Relaxed structures from a DFT study of these cases:
- an O vacancy with added F near the interface of SiO2 on Si0.75Ge0.25(001) strained to Si
- an O vacancy near the interface of SiO2 on Si0.75Ge0.25(001) strained to Si

They can include metastable forms and reference structures, such as a clean host or a free molecule. Learned potentials proposed many of the starting structures, and made any amorphous part.

A periodic cell (FGe20H6O68Si113, charge +1), relaxed in HSE06:
208
Lattice="10.8886 0 0 0 10.8886 0 0.5327 0.1803 30.2467" pbc="T T T"
O 2.825 8.197 0.178
O 8.328 2.718 0.275
Si 4.413 4.129 0.646
Si 1.669 7.102 0.615
Si 1.29 1.277 0.722
Si 3.942 9.32 0.652
Si 7.254 1.572 0.778
Si 7.465 7.383 0.786
Si 9.154 9.111 0.765
Si 9.445 3.783 0.857
Si 2.828 5.426 1.863
Si 2.825 0.035 1.987
Si 8.327 5.528 1.987
Si 0.103 8.204 1.978
Si 5.59 8.208 1.957
Si 5.683 2.773 2.061
Si 8.297 10.856 2.106
Si 0.057 2.609 2.185
Si 4.214 1.409 3.329
Si 1.511 4.074 3.321
Si 4.212 6.785 3.271
Si 7.001 4.154 3.404
Si 9.706 6.812 3.385
Si 1.473 9.552 3.355
Si 6.859 9.556 3.415
Si 9.618 1.284 3.525
Si 2.881 2.766 4.713
Ge 5.538 5.452 4.748
Si 2.876 8.177 4.659
Si 8.302 8.194 4.711
Ge 5.51 0.029 4.789
Si 8.316 2.762 4.78
Ge 0.148 5.413 4.76
Ge 0.126 10.824 4.845
Ge 1.522 1.402 6.149
Ge 1.54 6.839 6.13
Ge 6.949 6.847 6.145
Si 4.157 9.507 6.14
Ge 6.933 1.417 6.173
Si 4.193 4.085 6.157
Si 9.666 4.065 6.177
Si 9.61 9.482 6.192
Si 5.551 2.765 7.544
Si 8.308 5.435 7.515
Si 2.872 5.452 7.538
Si 5.544 8.201 7.523
Si 11.005 8.159 7.525
Si 2.848 10.879 7.528
Si 8.294 10.893 7.541
Si 11.016 2.732 7.553
Si 4.186 1.391 8.861
Si 9.637 1.378 8.908
Si 1.515 4.075 8.885
Si 6.953 4.089 8.89
Si 4.204 6.839 8.902
Si 9.652 6.799 8.871
Si 1.478 9.52 8.877
Si 6.916 9.543 8.885
Si 8.294 8.17 10.203
Si 2.883 2.748 10.257
Si 8.3 2.753 10.282
Ge 5.573 5.445 10.276
Ge 11.003 5.411 10.258
Si 2.848 8.208 10.263
Ge 5.525 10.92 10.257
Ge 10.994 10.866 10.282
Si 9.592 9.479 11.628
Ge 1.531 1.381 11.663
Ge 6.891 1.423 11.695
Si 4.217 4.077 11.678
Si 9.655 4.071 11.689
Ge 1.511 6.8 11.662
Ge 6.976 6.839 11.679
Si 4.158 9.581 11.664
Si 11.037 2.729 13.029
Si 10.927 8.113 12.988
Si 5.549 8.248 12.966
Si 8.23 10.83 12.974
Si 5.531 2.792 13.146
Si 2.908 5.436 13.053
Si 8.334 5.438 13.075
Si 2.852 10.912 13.118
Si 9.611 1.301 14.235
Si 4.258 6.909 14.341
Si 1.399 9.451 14.293
Si 1.552 4.062 14.39
Si 6.872 9.527 14.399
Si 4.162 1.439 14.54
Si 6.977 4.142 14.477
Si 9.644 6.803 14.476
Si 10.887 10.766 15.577
Si 8.377 2.665 15.673
Si 2.773 8.156 15.667
Ge 11.088 5.415 15.791
Ge 5.746 5.743 15.802
Si 8.267 8.227 15.773
Si 3.005 2.982 15.939
Ge 5.594 10.946 15.864
O 1.067 0.864 16.332
Si 10.075 3.624 16.957
Si 3.893 9.671 17.017
Si 7.307 1.185 17.128
Si 4.194 4.614 17.065
Si 1.802 6.577 17.107
Si 9.402 9.762 17.073
Si 0.799 2.011 17.443
O 2.304 2.631 17.437
Ge 6.963 7.132 17.48
O 3.036 5.638 17.644
O 8.344 10.902 17.632
H 3.049 10.568 17.846
O 5.027 4.018 18.331
H 9.636 4.002 18.312
O 6.792 2.03 18.427
O 1.095 7.228 18.42
Si 5.449 8.724 18.375
O 9.975 8.965 18.388
O 11.181 1.252 18.777
Si 6.314 3.423 19.091
O 7.547 4.486 19.149
O 9.588 6.434 19.196
Si 10.628 7.692 19.153
Si 8.024 6.024 19.402
O 5.928 9.818 19.466
F 4.734 7.522 19.837
Si 10.906 1.261 20.363
O 5.825 3.133 20.586
O 11.047 8.169 20.637
O 9.319 1.194 20.734
O 0.654 2.623 20.916
Si 5.636 10.437 20.946
O 4.653 0.811 20.98
O 7.745 6.329 20.981
O 0.694 10.8 20.963
O 3.244 2.979 21.241
Si 4.707 2.367 21.453
Si 4.542 7.691 21.492
Si 10.933 9.46 21.603
O 7.04 10.87 21.557
O 1.58 4.97 21.66
O 3.03 7.258 21.718
O 4.891 9.226 21.747
Si 1.772 3.348 21.812
Si 8.594 0.258 21.851
O 9.354 9.722 21.857
O 5.556 6.709 22.202
Si 7.053 6.113 22.435
Si 2.305 6.072 22.584
O 6.972 4.562 22.876
O 5.216 2.53 22.976
O 0.792 9.178 22.994
O 8.711 0.959 23.284
O 1.531 2.816 23.308
O 3.476 5.288 23.364
O 7.732 6.971 23.613
O 1.326 6.726 23.667
Si 6.193 3.498 23.838
H 1.956 3.227 24.066
Si 0.662 8.105 24.192
O 10.019 7.797 24.499
Si 8.084 1.212 24.745
O 7.196 2.563 24.674
O 5.316 4.349 24.892
Si 3.91 5.127 24.908
Si 8.597 7.244 24.964
O 7.181 10.812 25.166
O 2.724 4.226 25.546
O 1.38 8.667 25.496
O 4.06 6.58 25.572
O 9.321 1.46 25.745
O 8.754 5.842 25.761
O 7.948 8.385 25.912
O 5.436 8.835 25.962
H 2.842 10.63 26.121
Si 6.874 9.572 26.175
O 0.757 2.7 26.4
Si 4.541 7.672 26.672
Si 2.147 9.464 26.678
Si 10.153 2.248 26.879
Si 2.026 3.583 26.86
O 9.357 3.625 27.215
Si 8.979 5.205 27.238
O 3.239 8.41 27.286
O 3.124 2.647 27.573
O 5.3 4.169 27.662
O 6.908 10.204 27.666
O 1.62 4.795 27.829
O 5.395 6.846 27.778
O 1.078 9.968 27.78
O 10.187 6.04 27.945
O 5.363 1.468 28
O 10.338 1.192 28.096
O 7.604 5.387 28.053
Si 4.569 2.846 28.266
Si 6.026 5.461 28.344
Si 6.148 0.255 28.746
Si 0.582 5.545 28.81
Si 11.017 10.781 28.807
O 9.92 9.762 29.433
O 1.392 6.739 29.531
H 7.72 7.324 29.599
O 5.106 10.216 29.565
O 7.221 0.956 29.717
O 4.404 3.158 29.845
O 10.913 4.475 29.871
O 5.779 5.377 29.946
H 2.379 2.402 30.001
O 0.965 0.368 30.096

A periodic cell (FGe20H6O68Si113, net moment 1 μB), relaxed in HSE06:
208
Lattice="10.8886 0 0 0 10.8886 0 0.5327 0.1803 30.2467" pbc="T T T"
O 2.833 8.185 0.182
O 8.33 2.71 0.282
Si 1.682 7.084 0.615
Si 3.953 9.309 0.646
Si 1.285 1.267 0.714
Si 4.421 4.095 0.656
Si 7.261 1.559 0.786
Si 7.467 7.372 0.783
Si 9.163 9.092 0.761
Si 9.448 3.771 0.869
Si 2.837 5.408 1.861
Si 2.826 0.027 1.974
Si 8.325 5.519 1.988
Si 0.109 8.186 1.974
Si 5.594 8.197 1.957
Si 5.687 2.751 2.073
Si 8.307 10.84 2.103
Si 0.058 2.593 2.19
Si 4.209 1.395 3.33
Si 1.511 4.066 3.318
Si 4.213 6.775 3.268
Si 1.474 9.545 3.346
Si 6.999 4.146 3.405
Si 9.704 6.804 3.383
Si 6.861 9.55 3.411
Si 9.617 1.272 3.528
Si 2.879 2.76 4.71
Ge 5.536 5.446 4.748
Si 2.874 8.171 4.652
Si 8.302 8.189 4.708
Si 8.314 2.756 4.777
Ge 0.146 5.407 4.756
Ge 0.128 10.814 4.842
Ge 5.509 10.909 4.785
Ge 1.517 1.4 6.145
Ge 1.534 6.837 6.124
Ge 6.944 6.846 6.141
Si 4.151 9.504 6.133
Ge 6.926 1.415 6.169
Si 4.186 4.082 6.154
Si 9.661 4.063 6.171
Si 9.606 9.48 6.189
Si 11.009 2.732 7.547
Si 5.544 2.765 7.54
Si 8.303 5.435 7.509
Si 2.865 5.453 7.532
Si 5.538 8.203 7.514
Si 10.999 8.157 7.521
Si 2.843 10.878 7.52
Si 8.287 10.893 7.535
Si 4.176 1.392 8.854
Si 9.627 1.383 8.9
Si 1.504 4.08 8.878
Si 6.944 4.094 8.882
Si 4.195 6.847 8.891
Si 9.641 6.8 8.867
Si 1.47 9.523 8.868
Si 6.905 9.546 8.877
Si 2.872 2.752 10.247
Si 8.281 8.175 10.196
Si 8.289 2.759 10.273
Ge 10.993 5.415 10.254
Ge 5.566 5.458 10.262
Si 2.839 8.214 10.256
Ge 5.514 10.923 10.251
Ge 10.986 10.872 10.269
Si 9.578 9.492 11.613
Ge 1.518 1.387 11.652
Ge 6.874 1.436 11.682
Si 4.204 4.094 11.655
Si 9.638 4.081 11.684
Ge 1.496 6.812 11.654
Ge 6.959 6.852 11.675
Si 4.145 9.588 11.661
Si 11.019 2.731 13.017
Si 2.897 5.448 13.035
Si 10.911 8.13 12.976
Si 5.532 8.257 12.971
Si 8.21 10.838 12.954
Si 5.517 2.819 13.121
Si 8.318 5.454 13.07
Si 2.84 10.926 13.11
Si 9.585 1.308 14.219
Si 4.236 6.909 14.339
Si 1.387 9.46 14.283
Si 1.535 4.072 14.364
Si 6.861 9.548 14.391
Si 4.16 1.469 14.511
Si 6.954 4.16 14.469
Si 9.62 6.831 14.467
Si 10.862 10.773 15.561
Si 8.357 2.681 15.658
Si 2.764 8.18 15.658
Ge 11.075 5.434 15.755
Ge 5.74 5.765 15.803
Si 8.232 8.236 15.781
Ge 5.574 10.979 15.831
Si 2.992 3.003 15.913
O 1.021 0.912 16.287
Si 10.051 3.659 16.936
Si 4.173 4.635 17.047
Si 3.919 9.693 16.97
Si 7.28 1.205 17.114
Si 1.775 6.596 17.088
Si 9.377 9.778 17.065
Si 0.775 2.041 17.419
O 2.284 2.649 17.405
Ge 6.872 7.201 17.48
O 3.001 5.646 17.619
O 8.345 10.945 17.606
H 2.999 10.609 17.694
O 4.996 4.025 18.311
H 9.603 4.071 18.278
O 6.785 2.069 18.407
O 1.008 7.192 18.391
O 9.951 8.992 18.386
Si 5.261 8.641 18.484
O 11.181 1.268 18.754
Si 6.298 3.461 19.073
O 7.521 4.53 19.129
Si 10.581 7.71 19.158
O 9.494 6.5 19.282
O 5.939 9.925 19.3
Si 7.914 6.093 19.401
Si 10.926 1.293 20.343
O 5.827 3.18 20.574
O 11.073 8.202 20.617
O 9.345 1.242 20.73
Si 5.669 10.469 20.795
O 4.674 0.842 20.911
O 0.679 2.663 20.871
O 7.514 6.386 20.961
O 0.711 10.836 20.956
O 3.257 2.988 21.256
Si 4.725 2.376 21.426
O 7.06 10.914 21.449
O 1.62 5.005 21.624
O 4.967 9.239 21.552
Si 10.947 9.49 21.582
O 3.16 7.248 21.721
Si 8.595 0.279 21.804
Si 1.784 3.384 21.787
O 9.364 9.747 21.814
Si 4.441 7.994 22.378
Si 2.355 6.1 22.548
Si 7.032 6.197 22.502
O 5.604 6.93 22.633
O 6.925 4.629 22.912
O 5.244 2.52 22.952
O 0.782 9.212 22.985
O 8.686 0.936 23.265
O 1.487 2.869 23.283
O 3.475 5.287 23.391
O 1.36 6.76 23.626
O 7.989 6.95 23.561
Si 6.188 3.503 23.828
F 3.944 8.577 23.758
H 1.927 3.263 24.041
Si 0.747 8.143 24.191
Si 8.072 1.203 24.725
O 7.209 2.568 24.655
O 10.147 7.829 24.661
O 5.288 4.281 24.919
Si 3.903 5.094 24.929
Si 8.702 7.246 24.979
O 7.173 10.805 25.176
O 2.701 4.194 25.546
O 1.52 8.74 25.451
O 9.315 1.448 25.727
O 4.074 6.503 25.672
O 8.79 5.837 25.784
O 7.98 8.378 25.892
O 5.476 8.794 26.037
Si 6.904 9.553 26.185
H 2.949 10.665 26.251
O 0.764 2.651 26.411
Si 4.562 7.636 26.72
Si 2.219 9.476 26.701
Si 10.15 2.216 26.869
Si 2.029 3.544 26.862
O 9.375 3.603 27.222
Si 8.999 5.184 27.248
O 3.265 8.387 27.331
O 3.14 2.622 27.576
O 5.319 4.147 27.684
O 6.959 10.197 27.677
O 1.622 4.749 27.843
O 5.416 6.827 27.845
O 1.095 9.944 27.774
O 5.38 1.446 28.002
O 10.2 6.017 27.972
O 10.323 1.153 28.083
O 7.624 5.356 28.067
Si 4.582 2.822 28.27
Si 6.049 5.433 28.369
Si 6.171 0.236 28.744
Si 0.598 5.516 28.821
Si 11.025 10.754 28.792
O 9.935 9.731 29.428
O 1.415 6.712 29.531
H 7.719 7.315 29.597
O 5.127 10.193 29.559
O 7.228 0.945 29.727
O 4.411 3.127 29.852
O 10.933 4.459 29.896
H 2.368 2.403 29.999
O 5.815 5.332 29.975
O 0.964 0.36 30.084

A periodic cell (FGe20H6O68Si113, charge -1), relaxed in HSE06:
208
Lattice="10.8886 0 0 0 10.8886 0 0.5327 0.1803 30.2467" pbc="T T T"
O 2.834 8.184 0.177
O 8.33 2.71 0.28
Si 1.682 7.084 0.611
Si 3.952 9.309 0.643
Si 1.285 1.268 0.713
Si 4.422 4.097 0.66
Si 7.261 1.561 0.787
Si 7.471 7.373 0.781
Si 9.164 9.095 0.758
Si 9.45 3.772 0.865
Si 2.837 5.408 1.861
Si 2.825 0.024 1.973
Si 8.327 5.518 1.986
Si 0.11 8.186 1.97
Si 5.595 8.197 1.953
Si 5.687 2.75 2.075
Si 8.307 10.84 2.101
Si 0.06 2.595 2.189
Si 4.21 1.39 3.33
Si 1.514 4.064 3.32
Si 4.216 6.774 3.268
Si 1.475 9.541 3.345
Si 7.002 4.144 3.405
Si 9.708 6.801 3.381
Si 6.863 9.547 3.409
Si 9.62 1.271 3.526
Si 2.881 2.755 4.711
Ge 5.539 5.443 4.749
Si 2.877 8.167 4.653
Si 8.305 8.185 4.707
Si 8.316 2.751 4.778
Ge 0.149 5.404 4.758
Ge 0.13 10.811 4.842
Ge 5.512 10.904 4.786
Ge 1.521 1.394 6.147
Ge 1.539 6.832 6.127
Ge 6.949 6.841 6.141
Si 4.155 9.497 6.134
Ge 6.93 1.409 6.171
Si 4.191 4.076 6.155
Si 9.665 4.057 6.173
Si 9.609 9.474 6.189
Si 11.013 2.726 7.549
Si 5.547 2.758 7.542
Si 2.87 5.446 7.535
Si 8.307 5.428 7.51
Si 5.543 8.196 7.516
Si 11.003 8.151 7.524
Si 2.847 10.871 7.521
Si 8.292 10.885 7.538
Si 4.181 1.382 8.857
Si 9.633 1.375 8.903
Si 1.509 4.072 8.882
Si 6.948 4.088 8.884
Si 4.202 6.837 8.894
Si 9.647 6.792 8.869
Si 1.476 9.515 8.872
Si 6.911 9.537 8.881
Si 2.878 2.741 10.25
Si 8.287 8.164 10.201
Si 8.293 2.751 10.275
Ge 5.572 5.449 10.27
Ge 10.999 5.408 10.258
Si 2.846 8.204 10.258
Ge 5.518 10.912 10.255
Ge 10.993 10.863 10.274
Si 9.587 9.479 11.617
Ge 1.529 1.374 11.66
Ge 6.879 1.426 11.684
Si 4.211 4.078 11.661
Si 9.641 4.073 11.686
Ge 1.505 6.803 11.658
Ge 6.965 6.843 11.684
Si 4.153 9.572 11.668
Si 11.024 2.722 13.017
Si 2.909 5.438 13.035
Si 10.92 8.119 12.985
Si 5.54 8.245 12.985
Si 8.211 10.823 12.952
Si 5.52 2.798 13.132
Si 8.323 5.442 13.079
Si 2.85 10.911 13.119
Si 9.589 1.293 14.212
Si 4.249 6.885 14.349
Si 1.408 9.438 14.295
Si 1.542 4.064 14.36
Si 6.875 9.54 14.402
Si 4.181 1.432 14.531
Si 6.953 4.148 14.476
Si 9.619 6.83 14.474
Si 10.864 10.753 15.552
Si 8.357 2.662 15.653
Si 2.809 8.184 15.67
Ge 11.085 5.434 15.75
Ge 5.774 5.773 15.821
Si 8.208 8.202 15.799
Si 3.006 2.987 15.899
Ge 5.565 10.923 15.869
O 1.01 0.905 16.275
Si 10.053 3.654 16.919
Si 4.189 4.624 17.027
Si 9.371 9.757 17.045
Si 7.277 1.181 17.11
Si 1.797 6.595 17.076
Si 4.009 9.583 17.069
Si 0.777 2.04 17.402
O 2.287 2.64 17.386
Ge 6.768 7.292 17.52
O 2.999 5.613 17.597
H 3.021 10.559 17.617
O 8.359 10.935 17.601
O 4.993 3.982 18.289
H 9.606 4.059 18.263
O 6.808 2.062 18.404
O 1.025 7.181 18.383
O 9.979 8.994 18.364
O 11.187 1.284 18.749
Si 5.038 8.432 18.809
Si 6.312 3.46 19.05
O 7.521 4.54 19.091
Si 10.588 7.702 19.132
O 9.503 6.496 19.236
Si 7.906 6.115 19.347
O 5.833 9.865 19.379
Si 10.936 1.312 20.335
O 5.851 3.198 20.563
O 11.058 8.201 20.602
O 9.358 1.286 20.736
Si 5.635 10.498 20.827
O 4.641 0.883 20.909
O 0.703 2.675 20.865
O 7.575 6.368 20.945
O 0.7 10.844 20.948
O 3.277 3.064 21.238
Si 4.73 2.413 21.405
O 7.044 11.006 21.422
O 1.607 5.036 21.639
Si 10.919 9.496 21.551
O 3.137 7.296 21.735
Si 8.582 0.31 21.777
Si 1.798 3.415 21.775
O 4.972 9.372 21.774
O 9.334 9.767 21.764
Si 4.447 8.009 22.382
Si 7.045 6.205 22.46
Si 2.346 6.138 22.552
O 5.61 6.924 22.557
O 5.238 2.552 22.939
O 6.941 4.644 22.912
O 0.73 9.223 22.972
O 8.692 0.924 23.263
O 1.518 2.877 23.269
O 3.467 5.326 23.401
O 1.341 6.777 23.638
O 7.972 6.967 23.553
Si 6.192 3.521 23.812
F 3.947 8.44 23.826
H 1.952 3.283 24.024
Si 0.723 8.163 24.181
O 7.205 2.573 24.641
Si 8.066 1.207 24.709
O 10.132 7.84 24.68
O 5.292 4.294 24.913
Si 3.905 5.101 24.927
Si 8.683 7.255 24.967
O 7.163 10.814 25.178
O 1.5 8.781 25.434
O 2.705 4.188 25.538
O 9.304 1.454 25.724
O 4.073 6.483 25.718
O 8.775 5.846 25.778
O 7.959 8.381 25.892
O 5.461 8.807 26.059
Si 6.893 9.562 26.183
H 2.952 10.677 26.257
O 0.758 2.655 26.41
Si 4.551 7.642 26.734
Si 2.209 9.49 26.69
Si 10.14 2.223 26.861
Si 2.025 3.549 26.852
O 9.369 3.612 27.215
Si 8.99 5.193 27.239
O 3.242 8.391 27.326
O 3.132 2.631 27.58
O 5.31 4.161 27.688
O 6.958 10.209 27.676
O 1.614 4.757 27.83
O 1.088 9.96 27.769
O 5.407 6.848 27.872
O 5.375 1.457 28.004
O 10.191 6.022 27.968
O 10.312 1.163 28.081
O 7.617 5.365 28.064
Si 4.575 2.833 28.27
Si 6.043 5.446 28.374
Si 6.167 0.244 28.741
Si 0.592 5.519 28.813
Si 11.018 10.765 28.788
O 9.932 9.737 29.425
O 1.412 6.711 29.527
H 7.726 7.315 29.594
O 5.123 10.199 29.556
O 7.222 0.951 29.728
O 4.408 3.134 29.853
O 10.93 4.458 29.887
H 2.371 2.4 29.998
O 5.82 5.333 29.98
O 0.956 0.368 30.081

A periodic cell (FGe20H6O69Si113, charge +1), relaxed in r2SCAN:
209
Lattice="10.8886 0 0 0 10.8886 0 0.5327 0.1803 30.2467" pbc="T T T"
O 2.827 8.226 0.164
O 8.362 2.711 0.279
Si 4.448 4.151 0.521
Si 1.668 7.118 0.534
Si 1.279 1.263 0.64
Si 3.961 9.341 0.59
Si 7.268 1.576 0.725
Si 7.45 7.349 0.702
Si 9.143 9.076 0.697
Si 9.456 3.81 0.821
Si 2.851 5.431 1.805
Si 2.834 0.056 1.946
Si 5.603 8.204 1.913
Si 5.676 2.787 2.015
Si 8.306 5.53 1.974
Si 0.098 8.203 1.957
Si 0.088 2.619 2.142
Si 8.316 10.842 2.072
Si 4.212 6.792 3.217
Si 4.225 1.417 3.286
Si 1.532 4.086 3.27
Si 1.48 9.562 3.301
Si 6.986 4.151 3.367
Si 9.704 6.809 3.356
Si 6.872 9.552 3.374
Si 9.636 1.294 3.464
Si 2.879 8.181 4.648
Si 2.886 2.77 4.698
Ge 0.16 5.413 4.737
Ge 5.535 5.467 4.735
Si 8.307 8.193 4.711
Ge 5.521 0.032 4.762
Si 8.318 2.76 4.765
Ge 0.133 10.827 4.824
Ge 1.524 1.403 6.124
Si 4.198 4.092 6.134
Si 9.675 4.068 6.149
Ge 1.541 6.838 6.109
Ge 6.948 6.846 6.131
Si 4.168 9.515 6.114
Ge 6.938 1.411 6.152
Si 9.62 9.49 6.173
Si 5.557 2.768 7.544
Si 8.314 5.435 7.517
Si 2.874 5.454 7.542
Si 5.545 8.204 7.528
Si 11.015 8.161 7.531
Si 2.854 10.881 7.528
Si 8.297 10.894 7.548
Si 11.019 2.732 7.554
Si 4.189 1.394 8.858
Si 9.642 1.379 8.909
Si 1.517 4.076 8.884
Si 6.956 4.092 8.889
Si 4.207 6.84 8.901
Si 9.655 6.801 8.872
Si 1.487 9.523 8.879
Si 6.92 9.542 8.887
Si 8.295 8.167 10.229
Si 2.884 2.746 10.28
Si 8.3 2.753 10.303
Ge 5.578 5.449 10.296
Ge 11.007 5.413 10.278
Si 2.851 8.205 10.288
Ge 5.527 10.921 10.275
Ge 11.001 10.867 10.302
Si 9.598 9.48 11.646
Ge 1.533 1.379 11.682
Ge 6.889 1.427 11.707
Si 4.221 4.079 11.693
Si 9.656 4.074 11.706
Ge 1.512 6.798 11.681
Ge 6.977 6.839 11.704
Si 4.166 9.578 11.683
Si 10.931 8.109 13.026
Si 5.554 8.247 13.013
Si 8.225 10.832 12.996
Si 11.036 2.725 13.066
Si 2.908 5.435 13.085
Si 8.335 5.438 13.115
Si 2.857 10.913 13.148
Si 5.537 2.795 13.176
Si 9.6 1.298 14.264
Si 1.415 9.441 14.324
Si 1.547 4.062 14.424
Si 4.26 6.895 14.379
Si 6.883 9.539 14.438
Si 6.976 4.144 14.52
Si 9.643 6.804 14.52
Si 4.18 1.433 14.565
Si 10.889 10.757 15.61
Si 8.378 2.66 15.728
Si 2.798 8.168 15.711
Ge 11.084 5.409 15.849
Si 8.264 8.226 15.826
Ge 5.763 5.756 15.853
Ge 5.581 10.936 15.909
Si 3.014 2.976 15.968
O 1.059 0.907 16.305
Si 10.08 3.611 17.024
Si 4.199 4.613 17.092
Si 1.805 6.592 17.148
Si 3.951 9.639 17.082
Si 9.415 9.76 17.128
Si 7.293 1.175 17.178
Si 0.812 1.988 17.495
O 2.317 2.619 17.461
Ge 6.924 7.189 17.511
O 3.018 5.615 17.65
O 8.362 10.913 17.656
H 3.013 10.57 17.767
O 5.018 3.985 18.338
H 9.633 3.993 18.373
O 9.992 8.978 18.44
O 6.795 2.026 18.468
O 1.098 7.239 18.453
Si 5.314 8.585 18.606
O 0.336 1.166 18.799
Si 6.311 3.428 19.128
O 7.54 4.494 19.132
O 9.583 6.425 19.161
Si 10.624 7.681 19.204
Si 8.006 6.041 19.389
O 5.93 9.859 19.444
O 4.668 7.553 19.699
Si 10.924 1.188 20.399
O 5.824 3.162 20.618
O 9.326 1.12 20.72
O 11.014 8.121 20.7
O 0.667 2.566 20.924
O 7.734 6.377 20.95
O 4.683 0.817 20.995
Si 5.624 10.403 20.957
O 0.703 10.734 21.028
O 3.257 2.936 21.298
Si 4.477 7.673 21.319
Si 4.737 2.355 21.504
O 7.035 10.821 21.588
O 1.544 4.907 21.691
O 2.966 7.225 21.66
O 4.836 9.207 21.723
Si 10.927 9.403 21.695
Si 1.78 3.297 21.848
Si 8.582 0.226 21.874
O 9.351 9.694 21.938
O 5.473 6.694 22.099
Si 6.974 6.194 22.392
Si 2.325 6.034 22.562
O 6.958 4.645 22.867
O 5.304 2.516 23.005
O 0.766 9.1 23.09
O 8.713 1 23.273
O 3.522 5.252 23.307
O 1.687 2.74 23.357
O 7.616 7.126 23.535
O 1.382 6.651 23.698
Si 6.23 3.563 23.843
H 1.015 3.028 23.979
Si 0.628 7.962 24.245
O 9.992 7.576 24.463
Si 8.095 1.3 24.734
O 7.316 2.712 24.674
O 5.301 4.331 24.909
Si 3.912 5.144 24.866
Si 8.479 7.299 24.909
O 7.066 10.997 25.156
O 4.139 6.624 25.473
O 2.704 4.369 25.59
O 1.282 8.504 25.608
O 9.35 1.432 25.741
O 8.047 8.637 25.736
F 10.353 4.952 25.837
O 8.263 6.017 25.84
O 5.479 8.879 25.935
H 2.793 10.5 26.016
Si 6.885 9.681 26.093
O 0.773 2.651 26.392
Si 4.634 7.658 26.611
Si 2.165 9.346 26.666
Si 2.003 3.614 26.815
Si 10.157 2.234 26.896
Si 9.134 5.154 26.995
O 3.318 8.355 27.276
O 9.307 3.502 27.4
O 3.137 2.669 27.502
O 5.355 4.17 27.62
O 6.954 10.234 27.632
O 5.526 6.83 27.696
O 1.605 4.742 27.898
O 1.196 9.897 27.857
O 5.367 1.478 27.963
O 10.141 6.098 27.977
O 10.392 1.122 28.087
O 7.755 5.267 28.068
Si 4.577 2.873 28.176
Si 6.194 5.436 28.238
Si 6.166 0.274 28.676
Si 0.548 5.59 28.753
Si 11.057 10.72 28.778
O 9.93 9.697 29.383
O 1.398 6.799 29.464
H 7.723 7.276 29.517
O 5.128 10.229 29.523
O 7.227 0.958 29.694
O 4.396 3.164 29.786
H 2.336 2.339 29.855
O 10.959 4.585 29.942
O 5.838 5.388 29.875
O 0.916 0.293 30.156
